Relaxed surfaces of Sr4Y4Mn2Fe3Zr3O24 (Cc)

Miller indices refer to the conventional cell with roughly a = 11.4 Å, b = 11.0 Å, c = 16.5 Å, beta = 109.6°. A slab's termination, or an adsorbate's site, needn't be the most stable one. Unless it was free, the lattice is the bulk crystal's, which may come from another functional.

A (010) slab (12 Fe, 8 Mn, 96 O, 16 Sr, 16 Y and 12 Zr atoms), relaxed in r2SCAN:
160
Lattice="11.3508 0 0 5.5574 15.5723 0 0 0 26.344" pbc="T T F"
O 7.098 15.465 7.928
O 13.323 7.757 8.135
O 13.081 11.241 8.132
O 7.527 4.158 8.207
O 7.439 11.45 8.154
O 12.869 15.429 8.243
O 7.399 7.635 8.291
O 10.54 9.602 8.324
O 1.693 4.327 8.42
O 5.395 1.871 8.54
Sr 8.641 1.91 8.653
O 5.386 9.63 8.658
O 10.777 6.056 8.832
Sr 8.36 13.631 8.827
Sr 2.587 1.948 8.885
Zr 11.498 7.899 8.909
Y 14.505 9.635 8.854
O 11.232 1.974 9.014
Zr 5.771 3.763 9.026
Zr 11.337 11.482 9.034
Sr 14.209 13.417 8.974
Fe 5.703 15.471 9.033
Mn 5.742 0.009 9.05
O 5.296 5.874 9.073
Y 8.59 5.907 9.081
Mn 5.734 7.782 9.13
Y 8.269 9.577 9.06
Fe 5.86 11.565 9.1
Y 3.011 5.906 9.179
Fe 11.467 3.873 9.26
O 5.451 13.441 9.326
O 11.042 13.537 9.273
O 9.713 0.071 10.087
O 3.908 3.762 10.113
O 9.602 3.944 10.081
O 3.932 0.199 10.175
O 4.013 7.959 10.154
O 9.475 11.204 10.163
O 15.08 11.234 10.222
O 9.54 8.078 10.42
O 1.109 0.048 10.706
O 12.437 8.085 10.653
O 6.606 3.403 10.81
O 6.926 8.265 10.821
O 6.657 11.398 10.805
O 12.188 11.402 10.767
O 6.583 0.326 10.902
O 12.252 3.591 11.005
O 2.591 5.871 11.322
O 8.154 5.977 11.278
O 8.223 13.632 11.292
O 13.617 13.53 11.391
Y 11.204 1.679 11.544
Y 5.059 1.853 11.726
Y 11.342 13.679 11.665
Mn 8.332 15.466 11.683
Zr 13.993 15.521 11.709
Zr 8.436 3.923 11.784
Fe 2.718 3.958 11.767
Sr 5.632 5.782 11.831
Sr 11.44 5.948 11.785
Sr 5.202 9.718 11.771
Fe 13.986 11.567 11.843
Y 5.851 13.583 11.774
O 2.783 1.783 11.915
Mn 8.374 7.802 11.886
Fe 14.081 7.783 11.869
Zr 8.442 11.612 11.863
Sr 11.087 9.614 12.016
O 8.921 1.954 12.099
O 14.062 9.653 12.402
O 8.555 9.633 12.538
O 10.146 12.173 12.845
O 9.922 15.257 12.785
O 4.342 3.925 12.853
O 4.356 12.09 12.868
O 15.786 15.149 12.864
O 9.963 4.451 13.026
O 4.31 7.441 12.952
O 9.996 7.373 13.152
O 7.099 15.159 13.204
O 7.066 12.237 13.33
O 12.764 15.226 13.403
O 7.252 4.304 13.488
O 1.692 4.386 13.511
O 7.332 7.363 13.492
O 12.797 11.712 13.503
O 12.819 7.471 13.571
O 11.452 1.847 13.818
O 5.608 1.866 13.953
Sr 2.633 1.827 14.338
O 6.023 9.74 14.259
O 11.239 9.569 14.44
Mn 11.271 0.016 14.47
Fe 5.531 3.781 14.512
Zr 11.339 3.826 14.493
Sr 14.087 13.568 14.523
Fe 11.185 15.569 14.487
Sr 8.098 1.933 14.584
Y 8.748 5.797 14.58
Zr 5.538 7.734 14.646
Y 13.515 9.639 14.628
Zr 5.54 11.71 14.572
Fe 11.172 11.744 14.589
Sr 8.545 13.734 14.569
Y 2.886 5.894 14.69
Mn 11.229 7.68 14.673
Y 8.306 9.464 14.81
O 5.161 5.743 14.964
O 11.044 13.657 15.034
O 11.12 5.846 15.064
O 5.257 13.764 15.078
O 9.356 11.375 15.352
O 9.822 0.48 15.534
O 3.687 8.113 15.455
O 15.061 11.19 15.546
O 3.734 3.613 15.589
O 9.554 3.611 15.552
O 9.563 7.836 15.65
O 3.983 0.299 15.703
O 1.085 0.293 15.936
O 6.625 3.447 16.133
O 6.91 0.173 16.202
O 12.371 3.419 16.194
O 12.387 7.984 16.182
O 12.361 11.548 16.243
O 6.815 7.857 16.269
O 6.705 11.732 16.276
O 8.348 5.655 17.029
O 2.589 5.751 17.083
Fe 8.57 11.658 17.096
Y 11.464 13.692 17.178
Mn 14.187 15.569 17.225
Y 11.165 1.792 17.295
Zr 2.883 3.696 17.322
Fe 8.756 3.78 17.256
Fe 8.6 7.685 17.323
Mn 2.845 7.796 17.306
O 8.333 9.76 17.343
Zr 14.223 11.549 17.329
Y 5.693 13.694 17.275
O 13.749 13.661 17.284
Zr 3.043 0.114 17.446
Sr 5.754 5.631 17.381
Y 6.05 1.849 17.5
Sr 11.257 5.846 17.528
Sr 11.041 9.734 17.469
O 7.88 13.843 17.525
O 8.282 1.845 17.698
Sr 5.741 9.696 17.7
O 13.85 9.657 17.817
O 10.147 12.112 17.937
O 2.085 1.817 18.032
O 4.415 7.643 18.114
O 4.629 11.946 18.149
O 15.853 15.422 18.065
O 4.626 3.455 18.225
O 10.335 3.664 18.203
O 10.425 15.543 18.221
O 9.994 7.679 18.428

A (010) slab (12 Fe, 8 Mn, 96 O, 16 Sr, 16 Y and 12 Zr atoms), relaxed in r2SCAN:
160
Lattice="11.3508 0 0 5.5574 15.5723 0 0 0 26.3187" pbc="T T F"
O 6.723 7.848 7.949
O 12.131 11.772 7.908
O 12.428 7.841 8.12
O 6.523 11.905 8.051
O 0.76 0.027 8.204
O 12.312 15.235 8.227
O 12.235 3.283 8.299
O 14.664 13.559 8.305
O 8.841 13.809 8.381
O 2.91 5.737 8.492
O 6.58 3.51 8.583
Sr 5.618 5.831 8.724
Sr 10.943 9.706 8.652
O 3.555 1.853 8.794
Y 11.025 13.515 8.846
Zr 2.592 0.014 8.928
Sr 5.56 9.751 8.901
Zr 13.83 11.782 8.918
Zr 2.634 3.825 9.011
Sr 11.28 5.716 8.985
Mn 13.949 7.726 8.996
Y 5.45 13.54 9.046
Y 5.927 1.494 9.143
O 8.523 1.556 9.145
O 8.431 5.806 9.062
Fe 8.114 7.795 9.07
Fe 8.052 11.779 9.11
Mn 13.98 15.234 9.089
Y 10.837 1.76 9.159
Fe 8.218 3.97 9.331
O 14.224 9.743 9.284
O 8.215 9.857 9.428
O 10.008 3.714 10.046
O 9.951 7.743 9.992
O 9.944 11.968 10.046
O 4.365 7.448 10.219
O 15.62 15.211 10.23
O 15.594 11.988 10.254
O 10.199 15.214 10.312
O 4.283 4.2 10.373
O 12.711 12.473 10.397
O 6.994 12.211 10.612
O 12.999 7.25 10.709
O 7.237 15.366 10.693
O 1.66 4.227 10.758
O 7.163 7.609 10.759
O 12.789 15.341 10.9
O 11.774 9.789 10.998
O 7.549 4.204 11.153
O 11.384 1.845 11.312
O 5.769 1.824 11.36
O 5.605 9.657 11.378
Y 3.131 5.892 11.62
Y 8.601 6.1 11.615
Zr 11.273 7.853 11.587
Sr 8.461 1.861 11.71
Mn 5.524 7.811 11.731
Zr 11.21 11.667 11.701
Zr 5.638 3.837 11.829
Fe 11.242 3.78 11.753
O 10.835 5.783 11.85
Y 7.918 9.684 11.769
Y 14.059 9.694 11.765
Fe 5.473 11.779 11.799
Sr 8.579 13.712 11.776
Mn 11.25 15.522 11.871
Fe 16.848 15.509 11.866
Sr 2.533 1.946 11.962
Sr 14.228 13.589 11.987
O 5.442 5.921 12.138
O 5.417 13.639 12.45
O 11.109 13.681 12.434
O 9.509 11.11 12.678
O 3.914 8.085 12.78
O 9.45 8.118 12.765
O 15.228 11.258 12.917
O 3.992 0.346 13.078
O 9.736 0.349 13.089
O 4.082 3.495 13.141
O 12.639 11.215 13.119
O 9.863 3.429 13.201
O 6.771 8.132 13.242
O 12.516 8.138 13.229
O 6.858 11.283 13.185
O 12.452 3.472 13.4
O 1.135 0.301 13.539
O 6.672 0.33 13.554
O 6.733 3.32 13.641
O 2.637 5.853 13.867
O 8.331 5.894 13.884
O 8.22 13.708 14.181
Sr 11.449 5.802 14.333
Mn 8.47 7.737 14.448
Sr 5.309 9.731 14.354
Y 5.14 1.893 14.55
Fe 2.696 3.994 14.52
Sr 5.801 5.927 14.545
Fe 14.069 7.722 14.454
Zr 8.416 11.623 14.493
O 13.615 13.569 14.47
Mn 2.745 0.024 14.588
Y 11.289 1.912 14.559
Zr 8.432 3.88 14.619
Sr 11.24 9.647 14.611
Fe 14.02 11.566 14.566
Zr 8.498 0.067 14.732
Y 5.909 13.675 14.698
Y 11.382 13.886 14.704
O 2.824 1.87 14.942
O 8.548 9.61 14.96
O 14.16 9.631 15.006
O 10.328 11.991 15.167
O 8.999 2.003 15.323
O 10.011 7.555 15.418
O 4.459 7.584 15.626
O 4.44 12.01 15.56
O 15.776 15.031 15.612
O 9.941 15.394 15.56
O 4.209 4.437 15.713
O 9.932 4.687 15.924
O 7.422 7.427 16.007
O 7.064 11.988 15.951
O 12.811 4.198 16.062
O 12.842 7.422 16.089
O 7.143 15.233 16.1
O 7.165 4.181 16.272
O 12.787 11.5 16.274
O 12.728 15.53 16.326
O 5.433 2.072 16.888
O 11.446 1.955 17.037
Fe 10.997 11.757 16.988
Fe 5.335 0.008 17.249
Fe 5.271 3.994 17.21
Mn 11.202 7.445 17.231
Y 8.707 9.279 17.177
O 11.303 9.339 17.175
Y 13.616 9.545 17.16
Y 2.673 5.751 17.273
Zr 5.414 11.61 17.309
Sr 14.061 13.502 17.333
O 11.211 13.592 17.257
Mn 16.728 15.511 17.323
Sr 2.781 1.963 17.421
Zr 11.05 3.995 17.403
Zr 5.37 7.8 17.391
Y 8.245 5.727 17.473
O 6.335 9.638 17.527
Sr 8.396 13.616 17.596
Sr 8.162 1.919 17.667
O 9.361 11.295 17.737
O 5.687 13.522 17.829
O 6.06 6.02 17.936
O 11.886 5.77 18.015
O 15.015 11.067 18.019
O 9.534 7.446 18.093
O 3.538 7.81 18.115
O 9.649 0.056 18.199
O 3.743 4.115 18.272
O 3.945 0.061 18.371
O 9.351 3.984 18.411

A (111) slab (12 Fe, 8 Mn, 96 O, 16 Sr, 16 Y and 12 Zr atoms, net moment 0.1 μB), relaxed in r2SCAN with the first 67 atoms held:
160
Lattice="7.9193 0 0 -3.7213 19.5334 0 0 0 29.0975" pbc="T T F"
Y 4.542 15.378 12.048
O 7.117 2.846 12.122
O -0.745 5.668 12.126
Fe -1.113 12.919 12.243
Mn 2.85 12.911 12.222
Sr 0.861 15.444 12.18
O 2.209 0.689 12.386
Sr 4.965 10.307 12.463
Y 1.126 10.434 12.54
O 2.369 3.435 12.56
O 0.913 12.901 12.752
O 4.718 7.02 12.903
O 0.716 8.12 12.919
O 2.74 16.882 12.883
Fe -1.203 7.408 13.011
Zr 2.72 7.476 13.02
O 6.885 0.187 13.054
O -1.438 14.711 13.083
O 4.815 1.802 13.417
O -0.55 17.518 13.406
Sr 4.695 4.583 13.533
O 3.055 11.506 13.5
O 3.168 14.286 13.487
Y 0.43 4.404 13.642
Mn 6.675 1.926 13.832
Mn 2.688 1.958 13.825
O -1.349 12.023 14.011
O -1.677 9.024 14.14
Y 1.159 19.026 14.091
O 0.622 2.077 14.243
O 2.177 5.883 14.242
Sr -2.853 18.763 14.189
Fe -1.106 15.96 14.615
O 6.505 3.603 14.697
O 3.134 8.727 14.668
Fe 2.841 16.039 14.668
O -3.081 16.291 14.664
O -1.096 6.447 14.766
O 0.885 10.439 14.847
O 0.929 15.376 14.774
Y 0.608 13.176 15.002
Sr 4.638 13.231 15.011
O 3.038 0.491 15.086
O 3.198 3.241 15.248
Zr -1.209 10.539 15.426
Mn 2.766 10.522 15.414
O 2.414 17.745 15.541
O 6.194 1.012 15.555
Sr 0.78 7.897 15.641
Y 4.995 7.883 15.727
O 4.657 10.628 15.958
O -1.308 14.458 15.978
O 0.623 4.67 16.111
Zr 2.646 5.058 16.122
O 4.62 5.684 16.056
O 2.42 12.336 16.136
Fe 6.613 5.087 16.234
O -1.043 17.243 16.184
O 3.29 15.122 16.491
O -3.166 18.92 16.618
Y 4.559 2.112 16.714
Sr 0.264 2.289 16.654
O -0.538 11.964 16.733
O -1.069 9.007 16.812
Zr -1.141 19.109 17.006
Fe 2.835 19.083 17.001
Y -3.031 16.561 17.164
O 0.687 0.75 7.667
O -0.984 16.881 7.797
O -1.377 13.613 7.939
O 5.495 0.102 8.29
Fe 6.979 1.133 8.486
Sr -3.021 17.913 8.546
Fe 2.201 1.178 8.58
O 3.256 13.451 8.591
O 1.183 15.175 8.745
O -0.994 11.115 8.772
Y 0.739 17.804 8.798
Zr -0.982 15.221 8.915
Sr 0.905 12.617 9.095
O 3.384 7.918 9.215
Mn 2.946 15.047 9.3
O 6.725 2.705 9.41
O 6.461 5.909 9.377
Y 5.221 12.664 9.41
O 4.854 15.32 9.618
O -1.022 19.162 9.572
O 2.814 2.485 9.787
O 0.785 9.504 9.832
O 2.756 17.06 9.753
Zr 2.905 9.66 9.858
O 4.836 10.39 9.906
Fe -1.079 9.954 10.005
O 7.545 0.237 10.224
Sr 0.523 7.016 10.226
O 0.804 4.29 10.337
Fe 6.757 4.376 10.373
Y 4.869 6.844 10.461
O -0.824 13.732 10.537
O -0.4 16.687 10.495
Zr 2.727 4.28 10.772
Sr 4.964 1.707 10.856
O 4.767 4.43 10.942
O 2.385 11.6 10.899
O -1.533 8.401 11.025
O 2.691 14.478 10.98
Y 0.789 1.895 11.055
O 2.66 6.253 11.304
Zr 3.04 18.299 11.41
O -0.797 11.079 11.522
Zr -0.978 18.309 11.515
O 1.066 18.859 11.556
O -2.905 17.621 11.675
O 2.95 9.094 11.752
O 4.744 12.92 11.753
O 2.219 6.742 17.151
O 2.379 9.604 17.246
Sr 1.058 16.461 17.237
O 0.885 19.414 17.449
O 6.084 3.544 17.495
O 2.421 1.555 17.747
Zr -1.239 13.523 17.822
O -1.107 6.248 17.873
Zr 2.781 13.505 17.851
O 0.798 14.207 17.912
O 4.517 8.062 17.987
O 4.718 12.769 18.037
O 2.732 4.227 18.062
O 3.242 17.693 18.295
Y 4.354 10.393 18.395
Fe -1.245 8.219 18.496
O 6.969 1.022 18.572
Mn 2.556 8.154 18.57
O -1.867 15.365 18.602
Y 0.95 5.741 18.739
Sr 4.58 5.691 18.78
O 0.627 8.053 18.879
O -1.439 18.222 18.851
Sr 0.655 10.652 19.01
Fe 6.496 2.723 19.158
Zr 2.413 2.598 19.434
O 0.391 3.47 19.435
O -1.7 9.744 19.376
O 2.242 12.492 19.473
O 4.566 2.538 19.586
O 2.939 15.032 19.601
O 2.642 6.64 19.716
O 2.884 9.474 19.709
O -0.792 12.894 19.715
O 0.799 16.721 19.81
Y -3.341 19.084 19.883
Sr 0.714 19.358 19.981
Mn -1.196 16.661 20.088
Y 0.809 14.298 20.17
Mn 2.82 16.833 20.16
O 1.996 1.036 20.508
Sr 5.047 14.161 20.569
O -3.108 16.938 20.552
O 2.729 18.542 20.883
O -0.893 15.312 21.249

A (20-1) slab (12 Fe, 8 Mn, 96 O, 16 Sr, 16 Y and 12 Zr atoms), relaxed in r2SCAN with the first 64 atoms held:
160
Lattice="11.0463 0 0 -5.5232 15.5728 0 0 0 26.5446" pbc="T T F"
O 7.5 1.94 11.482
Y 4.02 5.866 11.544
Y -1.404 5.975 11.469
Sr -1.431 13.615 11.567
O 1.703 1.833 11.72
O 7.508 9.664 11.712
Sr 4.032 13.613 11.673
Fe 1.402 7.78 11.848
Mn 6.895 7.783 11.841
O 1.925 9.715 11.78
Zr 6.837 11.64 11.813
Mn -4.17 15.547 11.838
Zr 6.903 0.017 11.851
Fe 1.391 3.945 11.857
Zr 6.977 3.909 11.855
O 0.854 5.833 11.916
O 6.288 5.903 11.932
Fe 1.358 11.636 11.853
Sr 4.054 1.914 11.958
Y -1.263 9.651 12.027
O -4.624 13.693 12.002
O 0.973 13.608 12.125
Sr 9.892 1.971 12.158
Y 4.157 9.626 12.313
O 3.142 4.322 12.932
O -2.552 7.383 12.911
O 8.711 4.37 12.96
O 3.103 7.471 13.023
O -2.689 15.207 12.996
O -2.71 12.171 13.105
O 2.851 11.94 13.154
O 2.931 15.215 13.169
O 0.169 8.145 13.375
O 0.07 11.273 13.391
O 5.587 11.337 13.423
O 0.309 0.299 13.523
O 5.641 8.142 13.5
O 5.736 0.423 13.578
O 5.968 3.391 13.598
O 0.405 3.493 13.569
O -1.977 9.748 14.32
Y -4.119 13.783 14.306
Sr 1.431 5.85 14.405
Y 1.504 13.674 14.381
O 3.538 1.899 14.549
Sr 7.014 5.848 14.51
O 9.122 1.95 14.617
O 3.82 9.641 14.558
Mn 4.152 0.018 14.678
Fe 9.644 0.015 14.686
Fe -1.358 3.872 14.69
Zr 4.21 3.875 14.65
Zr -1.379 7.825 14.689
Mn 4.17 7.783 14.676
Zr -1.454 11.717 14.692
Fe 4.132 11.753 14.695
O 4.624 5.928 14.839
Sr 1.469 9.722 14.795
O 4.669 13.641 14.754
O -0.765 13.711 14.77
Y 1.263 1.886 14.865
O -0.973 5.843 14.963
Sr 6.677 9.779 14.996
Y 6.889 1.861 15.151
O 5.917 7.885 7.991
O 5.94 0.091 8.071
O 0.553 3.477 8.1
O 0.283 7.848 8.082
O 0.253 11.808 8.075
O 5.98 11.768 8.123
O 0.366 0.159 8.223
O 5.916 3.471 8.206
O 3.576 9.74 8.517
O 9.094 1.843 8.746
Sr 6.83 5.753 8.688
Sr 1.492 5.727 8.775
O 3.603 1.859 8.919
Y 1.018 13.657 8.901
Y -4.308 13.772 8.931
Fe 4.281 0.084 9.016
Zr -1.154 3.757 8.992
Zr 4.309 7.888 9.026
O -1.505 9.659 9.013
Zr 4.237 11.601 9.01
Mn 9.76 0.017 9.086
Y 6.912 1.769 9.123
Fe 4.31 3.706 9.147
O -0.977 5.843 9.105
O 4.303 5.784 9.065
Mn -1.111 7.791 9.129
Sr 7.161 9.66 9.053
Fe -1.26 11.63 9.133
O -1.235 13.723 9.068
Sr 1.199 9.819 9.161
O 4.538 13.694 9.171
Y 1.43 1.832 9.413
O 2.387 12.116 10.02
O 2.486 15.207 10.03
O 8.251 7.422 10.071
O -3.09 12.018 10.083
O 8.141 4.293 10.171
O -3.14 15.272 10.232
O 2.582 4.05 10.271
O 2.585 7.412 10.314
O 5.302 0.281 10.636
O -0.196 3.573 10.677
O 10.859 0.27 10.778
O 5.239 3.68 10.809
O -0.307 8.032 10.771
O 5.271 8.186 10.783
O 5.056 11.145 10.769
O -0.332 11.353 10.804
O 2.637 7.436 15.747
O -3.199 12.186 15.744
O 2.506 4.105 15.814
O 8.09 4.116 15.782
O 2.376 12.093 15.756
O -3.007 15.266 15.752
O 2.416 15.278 15.781
O 8.028 7.587 15.867
O -0.124 0.405 16.217
O -0.133 3.619 16.29
O 5.418 3.613 16.318
O 5.18 8.08 16.321
O 5.447 0.362 16.401
O 5.166 11.349 16.423
O -0.276 8.16 16.461
O -0.433 11.243 16.506
Y 4.187 6.054 17.2
Y -1.389 5.916 17.288
O 1.785 9.653 17.268
O 7.173 1.918 17.429
Fe 7.119 4.086 17.392
Mn 1.473 7.786 17.428
Sr 4.145 13.597 17.356
Sr -1.354 13.68 17.411
Mn 1.584 15.551 17.41
Fe 7.031 7.697 17.489
Y 4.006 9.66 17.513
O 7.028 9.667 17.536
Zr 1.489 11.738 17.491
Fe -4.064 11.801 17.452
Zr 1.544 4.03 17.572
O 6.373 5.909 17.604
Zr -3.953 15.555 17.578
Sr 9.606 2.048 17.71
Y -1.799 9.673 17.733
O 1.076 13.709 17.708
O 0.797 5.966 17.762
O -4.548 13.646 17.895
O 1.337 2.03 17.974
Sr 4.459 2.054 18.002
O 3.119 7.675 18.313
O 3.326 4.329 18.354
O 8.67 4.292 18.368
O -2.352 7.64 18.417
O -2.467 11.614 18.415
O 2.996 15.469 18.429
O 3.252 0.014 18.499
O 3.168 11.55 18.455

A (11-1) slab (12 Fe, 8 Mn, 96 O, 16 Sr, 16 Y and 12 Zr atoms), relaxed in r2SCAN with the first 73 atoms held:
160
Lattice="7.9193 0 0 3.7674 16.088 0 0 0 30.8125" pbc="T T F"
Y 4.329 5.038 11.922
Sr 8.359 5.08 11.883
O 2.372 3.546 12.212
O 4.599 10.842 12.2
O 10.902 13.172 12.206
O 6.776 2.824 12.3
Mn 10.392 11.259 12.33
O 9.913 9.343 12.434
Mn 6.46 11.244 12.36
Y 4.848 1.406 12.546
O 8.326 11.661 12.496
Sr 0.767 1.268 12.598
O 4.552 7.922 13.036
O 10.467 15.984 13.107
O 6.669 9.556 13.241
O 6.142 5.407 13.283
Zr 6.527 7.46 13.331
O 5.862 15.115 13.324
Zr 2.541 7.522 13.35
Sr 7.968 13.684 13.825
O 3.183 5.645 13.946
O 4.607 3.22 13.973
O 8.51 7.131 13.958
Y 4.343 13.621 14.001
O 5.979 12.03 14.145
Zr 2.513 3.736 14.254
Mn 6.488 3.716 14.259
O 2.823 11.339 14.263
Y 4.665 9.939 14.43
O 8.378 4.208 14.514
O 4.437 0.269 14.596
O 2.044 1.788 14.645
Sr 8.573 9.853 14.697
O 10.121 13.971 15.034
O 6.855 2.018 15.205
O 2.956 8.466 15.188
Fe 6.285 15.988 15.212
Zr 10.209 16.037 15.165
O 6.246 7.662 15.363
O 4.287 15.662 15.45
Y 8.048 6.074 16.025
O 6.743 14.215 16.029
Sr 4.367 6.219 16.055
O 8.259 11.856 16.079
O 6.17 4.568 16.164
Fe 6.341 12.257 16.189
Zr 10.284 12.278 16.171
O 2.652 3.873 16.315
O 5.92 10.283 16.334
O 4.384 12.645 16.278
Y 0.797 2.325 16.524
Sr 4.501 2.267 16.459
O 8.344 8.693 16.93
O 2.625 0.681 17.055
Fe 6.347 8.54 17.131
O 2.463 10.475 17.126
O 2.068 6.473 17.19
Fe 2.4 8.449 17.16
O 9.665 16.008 17.172
O 4.435 8.211 17.717
O 8.286 4.294 17.766
O 6.674 6.526 17.774
Sr 4.264 14.646 17.752
Y 7.919 14.62 17.961
Fe 2.393 4.703 18.075
Mn 6.356 4.682 18.068
O 9.858 13.17 18.05
O 6.687 12.461 18.24
O 5.932 2.83 18.32
Y 8.395 10.822 18.269
O 4.419 5.091 18.405
Sr 4.539 10.821 18.415
O 0.422 1.22 18.453
O 6.6 5.48 7.682
Sr 4.736 4.084 8.343
O 8.545 10.138 8.286
O 6.633 2.475 8.494
Y 8.173 4.256 8.546
O 4.529 10.584 8.481
O 2.787 1.843 8.592
Fe 6.567 10.435 8.613
Zr 2.562 10.208 8.664
O 6.778 12.251 8.654
Sr 4.587 0.15 8.936
O 6.508 8.469 8.927
Y 1.154 0.539 9.182
Fe 6.493 6.61 9.176
O 2.435 4.5 9.314
O 6.335 15.012 9.344
O 8.583 6.479 9.381
O 2.621 8.425 9.442
O 9.88 14.095 9.48
Fe 2.593 6.413 9.66
O 4.582 6.232 9.824
Sr 4.619 12.787 9.823
O 6.786 4.505 10.186
O 0.63 2.461 10.259
O 10.168 11.214 10.328
Y 8.18 12.627 10.252
Fe 2.694 2.748 10.358
Mn 6.603 2.663 10.428
Y 8.358 8.693 10.379
O 6.141 0.843 10.634
O 6.901 10.459 10.637
O 4.632 3.093 10.696
Sr 4.791 8.839 10.743
O 4.373 15.407 10.922
O 2.922 0.96 11.238
O 6.962 7.331 11.349
Zr 10.338 14.926 11.28
Fe 6.36 15.037 11.395
O 2.495 6.477 11.55
O 6.273 12.985 11.536
O 8.283 14.786 11.581
Zr 6.33 0.912 18.964
Fe 2.421 0.988 19.029
O 2.722 2.924 18.983
O 6.798 9.427 19.009
O 6.084 14.915 19.234
O 4.327 0.548 19.289
O 2.221 8.6 19.257
Sr 8.196 7.052 19.512
Y 4.096 7.095 19.683
O 4.385 12.827 19.75
O 10.688 15.198 19.797
O 6.564 4.799 19.897
O 2.188 5.588 19.866
Mn 10.191 13.27 19.923
O 9.758 11.345 20.07
Mn 6.239 13.267 20.078
O 8.12 13.623 20.216
Sr 8.396 3.269 20.308
Y 4.572 3.547 20.287
O 6.303 1.842 20.832
O 4.395 9.853 20.778
Zr 6.405 9.44 20.936
O 1.93 0.911 20.966
O 6.072 7.434 20.961
O 6.442 11.556 21.103
Zr 2.327 9.475 21.231
O 4.408 5.461 21.393
Sr 7.871 15.632 21.561
O 8.238 9.473 21.728
O 10.587 13.462 21.749
Y 3.915 15.487 21.687
Mn 6.284 5.626 21.765
O 2.835 7.59 21.75
Y 4.289 11.995 21.82
O 5.678 13.984 21.822
O 2.421 3.647 21.868
Zr 2.25 5.661 21.861
O 8.198 5.812 21.935
Sr 8.592 12.032 22.222
O 6.222 3.927 22.523
Fe 2.244 1.934 22.551
O 2.719 10.767 22.718
O 10.031 16 22.812
O 4.092 1.683 22.894
Zr 6.232 1.904 22.855
O 0.423 1.647 23.022
